Relaxed point defects in Ta2CN (P63/mmc)

Each is one defect in a periodic cell, named by the atoms that it adds and removes. Nearby atoms may have rearranged, and its site needn't be the most stable one. Unless it was free, the lattice is the bulk crystal's, which may come from another functional.

One Ta vacancy (C24N24Ta47), relaxed in r2SCAN:
95
Lattice="-9.0237 -5.2098 0 9.0237 -5.2098 0 0 0 11.1501" pbc="T T T"
C -6.029 -5.202 0.014
C -3.006 -5.207 0.01
C 0 -5.225 0.014
C 3.006 -5.207 0.01
C 6.029 -5.202 0.014
C -4.51 -2.608 0.01
C -1.508 -2.604 0.01
C 1.508 -2.604 0.01
C 4.51 -2.608 0.01
Ta -2.974 -8.636 1.307
Ta 2.974 -8.636 1.307
Ta -4.528 -6.069 1.343
Ta -1.528 -6.132 1.307
Ta 1.528 -6.132 1.307
Ta 4.528 -6.069 1.343
Ta -3.008 -3.473 1.336
Ta 0 -3.492 1.343
Ta 3.008 -3.473 1.336
Ta -1.446 -0.862 1.307
Ta 1.446 -0.862 1.307
N -4.534 -7.797 2.796
N 4.534 -7.797 2.796
N -1.625 -7.745 2.833
N 1.625 -7.745 2.833
N -6.042 -5.195 2.768
N -3.035 -5.199 2.796
N 0 -5.24 2.768
N 3.035 -5.199 2.796
N 6.042 -5.195 2.768
N -1.5 -2.633 2.796
N 1.5 -2.633 2.796
N 0 -0.139 2.833
Ta 0 -8.683 4.104
Ta -3.006 -8.672 4.238
Ta 3.006 -8.672 4.238
Ta -1.512 -6.085 4.238
Ta 1.512 -6.085 4.238
Ta -3.008 -3.473 4.242
Ta 3.008 -3.473 4.242
Ta -1.494 -0.872 4.238
Ta 1.494 -0.872 4.238
Ta -4.529 -6.068 4.254
Ta 4.529 -6.068 4.254
Ta 0 -3.494 4.254
C 0 -10.403 5.549
C -1.49 -7.823 5.549
C 1.49 -7.823 5.549
C -6.019 -5.208 5.579
C -3.01 -5.21 5.579
C 0 -5.213 5.579
C 3.01 -5.21 5.579
C 6.019 -5.208 5.579
C -4.511 -2.603 5.579
C -1.503 -2.607 5.579
C 1.503 -2.607 5.579
C 4.511 -2.603 5.579
Ta -1.497 -9.548 6.898
Ta 1.497 -9.548 6.898
Ta -3 -6.951 6.9
Ta 0 -6.954 6.898
Ta 3 -6.951 6.9
Ta -6.014 -6.945 6.912
Ta 6.014 -6.945 6.912
Ta -4.512 -4.344 6.912
Ta -1.502 -4.34 6.912
Ta 1.502 -4.34 6.912
Ta 4.512 -4.344 6.912
Ta 0 -1.728 6.9
N -1.507 -7.813 8.366
N 1.507 -7.813 8.366
N -6.016 -5.21 8.367
N -3.001 -5.204 8.36
N 0 -5.21 8.367
N 3.001 -5.204 8.36
N 6.016 -5.21 8.367
N -4.51 -2.614 8.36
N -1.513 -2.602 8.36
N 1.513 -2.602 8.36
N 4.51 -2.614 8.36
N 0 -0.003 8.366
Ta -6.018 -6.944 9.829
Ta -3.026 -6.936 9.816
Ta 3.026 -6.936 9.816
Ta 6.018 -6.944 9.829
Ta -4.515 -4.341 9.829
Ta -1.503 -4.345 9.829
Ta 1.503 -4.345 9.829
Ta 4.515 -4.341 9.829
Ta 0 -1.758 9.816
Ta -1.48 -9.538 9.861
Ta 1.48 -9.538 9.861
Ta 0 -6.974 9.861
C -1.536 -7.796 11.134
C 1.536 -7.796 11.134
C 0 -0.037 11.134

One C vacancy (C23N24Ta48), relaxed in r2SCAN:
95
Lattice="-9.0237 -5.2098 0 9.0237 -5.2098 0 0 0 11.1501" pbc="T T T"
C -1.504 -7.815 0
C 1.504 -7.815 0
C -6.016 -5.21 0
C -3.008 -5.21 0
C 0 -5.21 0
C 3.008 -5.21 0
C 6.016 -5.21 0
C -4.512 -2.605 0
C -1.504 -2.604 0
C 1.504 -2.604 0
C 4.512 -2.605 0
Ta 0 -8.671 1.343
Ta -4.515 -6.083 1.325
Ta -1.498 -6.078 1.325
Ta 1.498 -6.078 1.325
Ta 4.515 -6.083 1.325
Ta -6.041 -3.488 1.328
Ta -3.01 -3.468 1.325
Ta 3.01 -3.468 1.325
Ta 6.041 -3.488 1.328
Ta 0 -3.444 1.328
Ta -1.515 -0.875 1.343
Ta 1.515 -0.875 1.343
N -1.499 -7.812 2.785
N 1.499 -7.812 2.785
N -6.016 -5.216 2.785
N -3.008 -5.21 2.787
N 0 -5.205 2.788
N 3.008 -5.21 2.787
N 6.016 -5.216 2.785
N -4.516 -2.607 2.788
N -1.509 -2.602 2.785
N 1.509 -2.602 2.785
N 4.516 -2.607 2.788
N 0 0 2.763
Ta 0 -8.685 4.243
Ta -4.51 -6.078 4.239
Ta -1.505 -6.077 4.239
Ta 1.505 -6.077 4.239
Ta 4.51 -6.078 4.239
Ta -6.013 -3.472 4.248
Ta -3.008 -3.475 4.239
Ta 0 -3.476 4.248
Ta 3.008 -3.475 4.239
Ta 6.013 -3.472 4.248
Ta -1.502 -0.867 4.243
Ta 1.502 -0.867 4.243
C -1.504 -7.815 5.575
C 1.504 -7.815 5.575
C -6.016 -5.21 5.575
C -3.008 -5.21 5.575
C 0 -5.21 5.575
C 3.008 -5.21 5.575
C 6.016 -5.21 5.575
C -4.512 -2.605 5.575
C -1.504 -2.605 5.575
C 1.504 -2.605 5.575
C 4.512 -2.605 5.575
C 0 0 5.575
Ta -3.008 -6.945 6.911
Ta 0 -6.943 6.902
Ta 3.008 -6.945 6.911
Ta -7.521 -4.343 6.907
Ta -4.51 -4.342 6.911
Ta -1.505 -4.342 6.911
Ta 1.505 -4.342 6.911
Ta 4.51 -4.342 6.911
Ta 7.521 -4.343 6.907
Ta -3.011 -1.738 6.902
Ta 0 -1.735 6.907
Ta 3.011 -1.738 6.902
N -1.509 -7.818 8.365
N 1.509 -7.818 8.365
N -6.016 -5.204 8.365
N -3.008 -5.21 8.363
N 0 -5.215 8.362
N 3.008 -5.21 8.363
N 6.016 -5.204 8.365
N -4.508 -2.603 8.362
N -1.499 -2.607 8.365
N 1.499 -2.607 8.365
N 4.508 -2.603 8.362
N 0 0 8.387
Ta -3.01 -6.951 9.825
Ta 0 -6.976 9.822
Ta 3.01 -6.951 9.825
Ta -7.509 -4.335 9.807
Ta -4.515 -4.337 9.825
Ta -1.498 -4.341 9.825
Ta 1.498 -4.341 9.825
Ta 4.515 -4.337 9.825
Ta 7.509 -4.335 9.807
Ta -2.982 -1.722 9.822
Ta 0 -1.749 9.807
Ta 2.982 -1.722 9.822

One N vacancy (C24N23Ta48), relaxed in r2SCAN:
95
Lattice="-9.0237 -5.2098 0 9.0237 -5.2098 0 0 0 11.1501" pbc="T T T"
C 0 -5.203 0
C -4.518 -2.608 0
C 4.518 -2.608 0
C 0 0 0.049
Ta 0 -8.643 1.304
Ta -4.503 -6.083 1.335
Ta -1.504 -6.068 1.335
Ta 1.504 -6.068 1.335
Ta 4.503 -6.083 1.335
Ta -6.024 -3.478 1.341
Ta -3.017 -3.478 1.335
Ta 0 -3.464 1.341
Ta 3.017 -3.478 1.335
Ta 6.024 -3.478 1.341
Ta -1.539 -0.889 1.304
Ta 1.539 -0.889 1.304
N -1.494 -7.811 2.788
N 1.494 -7.811 2.788
N -6.018 -5.22 2.788
N -3.008 -5.21 2.788
N 0 -5.204 2.788
N 3.008 -5.21 2.788
N 6.018 -5.22 2.788
N -4.517 -2.608 2.788
N -1.512 -2.598 2.788
N 1.512 -2.598 2.788
N 4.517 -2.608 2.788
Ta -4.503 -6.083 4.24
Ta -1.504 -6.068 4.24
Ta 1.504 -6.068 4.24
Ta 4.503 -6.083 4.24
Ta -6.024 -3.478 4.234
Ta -3.017 -3.478 4.24
Ta 0 -3.464 4.234
Ta 3.017 -3.478 4.24
Ta 6.024 -3.478 4.234
Ta 0 -8.643 4.271
Ta -1.539 -0.889 4.271
Ta 1.539 -0.889 4.271
C 0 0 5.526
C -1.505 -7.812 5.578
C 1.505 -7.812 5.578
C -6.013 -5.21 5.578
C -3.008 -5.21 5.577
C 0 -5.203 5.575
C 3.008 -5.21 5.577
C 6.013 -5.21 5.578
C -4.518 -2.608 5.575
C -1.506 -2.607 5.578
C 1.506 -2.607 5.578
C 4.518 -2.608 5.575
Ta -3.008 -6.947 6.908
Ta 0 -6.94 6.908
Ta 3.008 -6.947 6.908
Ta -7.519 -4.341 6.895
Ta -4.513 -4.342 6.908
Ta -1.504 -4.341 6.908
Ta 1.504 -4.341 6.908
Ta 4.513 -4.342 6.908
Ta 7.519 -4.341 6.895
Ta -3.013 -1.74 6.908
Ta 0 -1.737 6.895
Ta 3.013 -1.74 6.908
N -1.5 -7.817 8.363
N 1.5 -7.817 8.363
N -6.02 -5.213 8.363
N -3.008 -5.21 8.363
N 0 -5.208 8.363
N 3.008 -5.21 8.363
N 6.02 -5.213 8.363
N -4.514 -2.606 8.363
N -1.504 -2.6 8.363
N 1.504 -2.6 8.363
N 4.514 -2.606 8.363
N 0 0 8.363
Ta -3.008 -6.947 9.817
Ta 0 -6.94 9.817
Ta 3.008 -6.947 9.817
Ta -7.519 -4.341 9.83
Ta -4.513 -4.342 9.817
Ta -1.504 -4.341 9.817
Ta 1.504 -4.341 9.817
Ta 4.513 -4.342 9.817
Ta 7.519 -4.341 9.83
Ta -3.013 -1.74 9.817
Ta 0 -1.737 9.83
Ta 3.013 -1.74 9.817
C -1.505 -7.812 11.147
C 1.505 -7.812 11.147
C -6.013 -5.21 11.147
C -3.008 -5.21 11.148
C 3.008 -5.21 11.148
C 6.013 -5.21 11.147
C -1.506 -2.607 11.147
C 1.506 -2.607 11.147
